LuMn2C2 (Fddd)

LuMn2C2 was built from ScMn2C2 (Fddd; itself a constructed crystal) by replacing Sc by Lu.

Method
r2SCAN: meta-GGA DFT (our DFT code), gave the structure
HSE06: hybrid DFT (our DFT code), relaxed for itself
PBEsol: plane-wave DFT (our DFT code), relaxed for itself
MACE-MPA-0: machine-learned potential, relaxed for itself

Computing times, on virtual CPUs of a shared AMD EPYC server
Method | k-points | One run
r2SCAN (our DFT code) | 8×8×8 | 84 s on 1 CPU
r2SCAN (VASP) | 8×8×8 | not given
PBEsol (our DFT code) | 8×8×8 | 49 s on 1 CPU
r2SCAN+rVV10 (our DFT code) | 8×8×8 | 52 s on 1 CPU
HSE06 (our DFT code) | 8×8×8 | 69 s on 8 CPUs
HSE12s (our DFT code) | 8×8×8 | 76 s on 8 CPUs
MACE-MPA-0 | n/a | under 1 s on 1 CPU
One run is the wall time to compute the 10-atom cell from scratch, at fixed geometry with those k-points, plus any analysis of its bands, orbitals and charges, which differs between methods.

The properties listed below are for a state with no moment on Mn. The formation energy's elemental references include diamond-cubic C and antiferromagnetic fcc Mn. HSE06 tends to make a metal's bands too wide and its moments too large, so a GGA is often nearer to measurement. The density of states is a broadened average over interpolated bands, and can be 20% or more from the value at the Fermi level itself. The k-mesh alone can make changes of about 3% in the density of states, so its trend here is hardly resolved.

Structure
{"space_group": "Fddd (No. 70, origin choice 1)", "abc_angstrom": [6.198, 8.194, 8.681], "angles": [90, 90, 90], "sites": [["C", "16f", 0, 0.1965, 0], ["Lu", "8b", 0, 0, 0.5], ["Mn", "16g", 0, 0, 0.1368]]}

Stability
At 0 K, PBEsol finds it unstable, with imaginary vibration at the zone centre (down to 110i cm⁻¹).

Properties
Formation energy (eV/atom): r2SCAN gives −0.253, HSE06 gives 0.397, PBEsol gives −0.390, MACE-MPA-0 gives −0.387
Volume per atom (Å³): r2SCAN gives 11.02, HSE06 gives 10.92, PBEsol gives 10.86, MACE-MPA-0 gives 11.16
Bulk modulus (GPa): MACE-MPA-0 gives 224
Density of states within 0.4 eV of E_F (states/eV per atom): r2SCAN gives 0.68, HSE06 gives 0.29, PBEsol gives 0.72

It has no band gap in r2SCAN, and the states at the Fermi level are mainly Mn d. It has none in HSE06 or HSE12s either.